Relaxed point defects in InSAs (P3m1)

Each is one defect in a periodic cell, named by the atoms that it adds and removes. Nearby atoms may have rearranged, and its site needn't be the most stable one. Unless it was free, the lattice is the bulk crystal's, which may come from another functional.

As in place of one S atom (As19In18S17, charge -3), loosely relaxed in r2SCAN+rVV10:
54
Lattice="11.3047 0 0 5.6523 9.7901 0 0 0 12.5692" pbc="T T T"
In 7.57 6.438 1.306
In 9.499 9.582 1.263
In 5.618 3.164 1.36
In 11.461 6.038 1.42
In 13.148 9.657 1.38
In 11.312 0.053 1.533
In 3.729 6.417 1.512
In 9.484 3.22 1.563
In 1.899 3.19 1.67
S 7.576 8.592 2.545
S 7.473 2.056 2.596
S 5.691 5.337 2.6
S 11.327 8.453 2.55
S 15.05 8.631 2.647
S 3.887 1.944 2.655
S 9.307 5.43 2.741
As 11.292 2.133 3.053
S 13.435 5.313 3.06
As 1.957 1.087 5.493
As 9.457 1.103 5.496
As 3.875 4.328 5.545
As 11.368 4.398 5.501
As 5.722 7.606 5.508
As 5.741 1.097 5.634
As 7.588 4.331 5.596
As 13.23 7.641 5.551
As 9.491 7.659 5.589
As 0.047 0.025 6.793
As 1.931 3.277 6.808
As 9.525 3.264 6.844
As 3.836 6.53 6.84
As 3.822 0.052 6.913
As 7.591 6.546 6.875
As 11.377 6.553 6.895
As 13.277 9.778 6.925
As 5.749 3.264 6.978
S 11.258 8.962 9.687
S 9.28 5.4 9.837
S 3.598 2.388 9.918
S 7.454 8.773 9.946
S 7.508 2.25 9.986
S 5.476 5.523 9.96
S 15.043 8.74 10.016
S 12.924 5.624 10.128
S 11.272 2.263 10.155
In 7.43 0.034 11.142
In 3.732 0.144 11.063
In 5.559 3.318 11.137
In 7.47 6.553 11.106
In 11.26 0.04 11.314
In 9.346 3.386 11.333
In 14.894 6.571 11.286
In 10.865 6.883 11.306
In 13.099 3.474 11.44

S in place of one In atom (As18In17S19, charge -1), loosely relaxed in r2SCAN+rVV10:
54
Lattice="11.3047 0 0 5.6523 9.7901 0 0 0 12.5692" pbc="T T T"
S 10.821 0.297 0.463
In 1.926 3.178 1.243
In 9.406 3.252 1.39
In 5.651 3.213 1.471
In 11.27 6.503 1.513
In 9.266 9.7 1.6
In 13.309 9.672 1.623
In 7.491 6.627 1.654
In 15.048 6.591 1.701
S 11.308 1.638 1.985
S 3.715 2.179 2.67
S 7.563 2.158 2.681
S 13.098 5.235 2.655
S 9.418 5.347 2.733
S 11.256 8.669 2.731
S 5.635 5.348 2.763
S 7.466 8.703 2.873
S 14.956 8.589 3.049
As 1.879 1.095 5.537
As 5.664 1.086 5.52
As 9.433 1.094 5.544
As 13.168 7.544 5.549
As 5.664 7.609 5.529
As 9.435 7.557 5.544
As 7.549 4.34 5.572
As 11.315 4.317 5.624
As 3.772 4.352 5.571
As 5.661 9.786 6.848
As 9.436 9.769 6.824
As 13.196 9.761 6.823
As 1.922 3.244 6.905
As 9.411 3.248 6.909
As 5.66 3.258 6.87
As 3.785 6.538 6.879
As 7.536 6.528 6.878
As 11.284 6.501 6.943
S 11.31 2.531 9.706
S 3.832 2.164 9.953
S 7.561 2.162 10.031
S 9.371 5.58 10.03
S 13.253 5.632 10.031
S 7.654 8.712 9.973
S 15.047 8.722 10.018
S 5.652 5.52 10.12
S 11.321 8.783 10.078
In 11.374 0.264 10.584
In 1.96 3.378 11.047
In 5.677 3.287 11.245
In 9.422 3.363 11.184
In 11.295 6.595 11.283
In 7.566 0.031 11.399
In 3.793 0.061 11.368
In 7.523 6.614 11.411
In 15.116 6.625 11.45

S in place of one In atom (As18In17S19, charge -3), relaxed in r2SCAN+rVV10:
54
Lattice="11.3047 0 0 5.6523 9.7901 0 0 0 12.5692" pbc="T T T"
In 9.489 3.186 1.272
In 13.105 3.272 1.294
In 11.364 6.54 1.301
In 3.807 6.572 1.271
In 7.531 6.609 1.259
In 13.264 9.789 1.272
In 5.652 3.255 1.379
In 9.453 9.693 1.36
In 0.194 0.083 1.932
S 9.421 5.42 2.447
S 3.711 2.148 2.52
S 7.563 2.164 2.563
S 5.671 5.463 2.551
S 13.246 5.474 2.569
S 11.412 8.694 2.601
S 15.078 8.694 2.654
S 11.291 2.385 2.865
S 7.729 8.554 2.876
As 7.466 4.294 5.547
As 5.632 1.037 5.569
As 3.738 4.342 5.573
As 1.826 1.039 5.691
As 9.395 1.05 5.689
As 11.272 4.353 5.716
As 5.624 7.593 5.678
As 9.421 7.56 5.714
As 13.138 7.567 5.713
As 5.601 3.22 6.877
As 1.888 3.243 6.973
As 9.337 3.268 6.961
As 7.508 6.435 6.954
As 3.754 6.476 6.982
As 9.411 9.78 6.978
As 13.136 9.777 6.982
As 11.278 6.499 7.091
As 16.914 9.751 7.061
S 11.303 2.371 9.492
S 7.679 8.568 9.478
S 15.136 8.786 9.82
S 7.489 2.183 9.919
S 5.617 5.398 9.92
S 13.212 5.467 9.939
S 3.703 2.143 10.043
S 9.382 5.393 10.045
S 11.207 8.798 10.008
In 9.56 3.068 11.029
In 7.465 6.702 11.009
In 15.088 6.705 11.039
In 13.27 9.727 11.037
In 12.972 3.174 11.078
In 11.303 6.578 11.079
In 5.621 3.247 11.177
In 8.985 9.721 11.186
S 0.627 0.388 12.197

S in place of one In atom (As18In17S19, charge -5), loosely relaxed in r2SCAN+rVV10:
54
Lattice="11.3047 0 0 5.6523 9.7901 0 0 0 12.5692" pbc="T T T"
In 1.889 3.16 1.201
In 11.248 6.466 1.241
In 7.558 6.576 1.247
In 15.053 6.619 1.194
In 3.705 0.049 1.297
In 9.181 3.317 1.291
In 7.492 -0.001 1.421
In 5.674 3.177 1.508
In 11.114 0.16 1.784
S 13.201 5.418 2.412
S 5.624 5.496 2.46
S 11.209 8.634 2.539
S 9.384 5.537 2.632
S 7.474 8.736 2.587
S 3.737 2.133 2.709
S 11.228 2.433 2.693
S 14.937 8.588 2.792
S 7.438 2.061 2.881
As 3.785 4.32 5.525
As 5.633 1.016 5.616
As 7.536 4.33 5.606
As 11.314 4.354 5.744
As 5.652 7.578 5.677
As 13.178 7.574 5.735
As 1.858 1.034 5.767
As 9.476 1.041 5.768
As 9.403 7.589 5.79
As 5.64 3.241 6.857
As 3.813 6.42 6.931
As 1.879 3.224 7.041
As 9.429 3.263 7.033
As 7.49 6.459 7.016
As 13.182 9.784 7.018
As 11.311 6.513 7.106
As 9.422 9.786 7.075
As 5.671 9.774 7.184
S 11.437 2.199 9.031
S 14.904 8.55 9.439
S 9.465 5.468 9.847
S 7.595 8.738 9.756
S 13.241 5.403 9.934
S 3.831 2.242 9.988
S 5.746 5.339 10.027
S 7.761 2.221 10.083
S 11.46 8.873 10.095
In 12.88 3.099 10.946
In 11.336 6.582 11.019
In 7.631 6.664 11.015
In 15.154 6.682 10.96
In 9.998 3.139 11.101
In 9.354 9.787 11.059
In 8.12 0.026 11.238
In 5.786 3.161 11.29
S 10.772 0.292 12.022

S in place of one As atom (As17In18S19, charge +1), loosely relaxed in r2SCAN+rVV10:
54
Lattice="11.3047 0 0 5.6523 9.7901 0 0 0 12.5692" pbc="T T T"
In 1.857 3.209 1.398
In 9.383 3.217 1.395
In 3.734 6.466 1.398
In 7.505 6.461 1.401
In 11.274 6.468 1.387
In 5.62 9.731 1.381
In 9.397 9.74 1.405
In 13.152 9.734 1.402
In 5.614 3.207 1.485
S 11.267 2.121 2.62
S 9.391 5.388 2.64
S 13.151 5.384 2.636
S 7.503 8.645 2.624
S 11.269 8.638 2.638
S 15.037 8.646 2.631
S 3.707 2.11 2.695
S 7.521 2.109 2.679
S 5.612 5.407 2.685
As 1.893 1.118 5.575
As 5.68 1.12 5.601
As 9.446 1.128 5.595
As 3.781 4.391 5.605
As 7.551 4.376 5.595
As 11.327 4.398 5.609
As 13.205 7.65 5.611
As 5.681 7.66 5.591
As 9.438 7.657 5.605
S 11.309 0.039 6.759
As 7.58 0.039 6.944
As 3.767 0.052 6.929
As 5.666 3.301 6.908
As 9.455 3.307 6.945
As 13.196 3.279 6.93
As 7.561 6.573 6.937
As 11.317 6.576 6.94
As 15.103 6.592 6.936
S 11.306 2.162 9.916
S 9.407 5.418 9.931
S 13.185 5.433 9.938
S 7.526 8.7 9.927
S 11.313 8.704 9.94
S 15.063 8.685 9.928
S 3.776 2.166 9.964
S 7.51 2.184 9.958
S 5.662 5.408 9.966
In 7.545 0.003 11.176
In 9.424 3.243 11.168
In 5.641 3.252 11.24
In 13.181 3.253 11.17
In 3.773 6.516 11.172
In 7.539 6.531 11.175
In 11.292 6.519 11.161
In 9.416 9.773 11.177
In 16.944 9.783 11.158

S in place of one As atom (As17In18S19, charge -1), loosely relaxed in r2SCAN+rVV10:
54
Lattice="11.3047 0 0 5.6523 9.7901 0 0 0 12.5692" pbc="T T T"
In 9.337 3.226 1.348
In 7.469 6.464 1.346
In 7.502 0.011 1.42
In 3.761 6.48 1.431
In 11.266 6.513 1.425
In 5.647 9.773 1.43
In 5.343 3.063 1.456
In 3.78 0.153 1.57
In 1.997 3.184 1.587
S 7.466 2.179 2.638
S 11.221 2.167 2.636
S 5.627 5.357 2.631
S 9.363 5.4 2.598
S 7.513 8.629 2.625
S 15.041 8.68 2.627
S 13.152 5.444 2.685
S 11.302 8.675 2.692
S 3.438 1.987 3.355
As 2.07 1.22 5.248
As 5.742 1.104 5.513
As 3.819 4.443 5.498
As 11.322 4.388 5.488
As 9.448 7.632 5.5
As 9.454 0.984 5.634
As 7.567 4.379 5.553
As 13.194 7.623 5.553
As 5.571 7.714 5.642
As 3.791 0.098 6.709
As 1.963 3.272 6.701
As 5.671 3.294 6.83
As 11.313 6.543 6.85
As 9.487 3.269 6.866
As 15.057 6.531 6.904
As 7.559 6.595 6.872
S 16.665 9.632 6.943
As 13.188 9.789 6.903
S 7.611 2.114 9.794
S 5.636 5.492 9.824
S 9.436 5.43 9.938
S 11.381 2.155 9.979
S 13.188 5.366 10.031
S 7.568 8.743 9.957
S 11.273 8.707 9.998
S 15.056 8.67 10.012
S 3.849 2.202 10.059
In 9.421 3.215 11.122
In 7.508 6.523 11.119
In 7.522 0.035 11.188
In 5.856 3.342 11.216
In 3.797 6.473 11.204
In 11.306 6.518 11.205
In 5.656 9.768 11.205
In 3.767 0.034 11.301
In 1.946 3.201 11.324

S in place of one As atom (As17In18S19, charge -3), loosely relaxed in r2SCAN+rVV10:
54
Lattice="11.3047 0 0 5.6523 9.7901 0 0 0 12.5692" pbc="T T T"
In 3.43 0.055 1.3
In 11.198 6.493 1.265
In 5.585 3.208 1.395
In 9.31 3.302 1.409
In 15.011 6.556 1.366
In 13.112 9.772 1.356
In 13.194 3.3 1.461
In 5.638 9.728 1.533
In 7.528 6.603 1.582
S 11.116 8.724 2.48
S 11.234 2.213 2.582
S 5.574 5.411 2.614
S 13.13 5.503 2.643
S 3.736 2.198 2.728
S 7.467 2.161 2.673
S 14.983 8.67 2.713
S 9.376 5.406 2.755
S 7.386 8.661 2.982
As 9.42 1.1 5.507
S 1.61 1.231 5.549
As 11.294 4.338 5.524
As 3.756 4.268 5.64
As 7.504 4.388 5.623
As 5.7 7.614 5.604
As 5.756 1.003 5.731
As 9.519 7.59 5.705
As 13.22 7.562 5.67
As 11.324 0.124 6.806
As 13.093 3.146 6.856
As 9.425 3.268 6.852
As 5.676 3.243 6.975
As 11.354 6.412 6.956
As 3.784 6.452 6.973
As 7.582 6.56 6.967
As 13.321 9.771 6.961
As 9.692 9.651 7.198
S 11.049 8.833 8.841
S 3.74 2.308 9.882
S 13.295 5.368 9.854
S 15.119 8.749 9.949
S 7.554 2.066 9.988
S 9.535 5.549 10.046
S 11.299 2.171 10.091
S 5.817 5.481 10.067
S 7.625 8.792 10.079
In 4.189 0.049 11.046
In 11.563 6.894 11.002
In 3.799 6.551 11.122
In 12.891 9.502 11.142
In 5.673 3.213 11.166
In 9.373 3.316 11.195
In 1.91 3.287 11.252
In 7.68 6.642 11.33
In 5.679 9.763 11.309
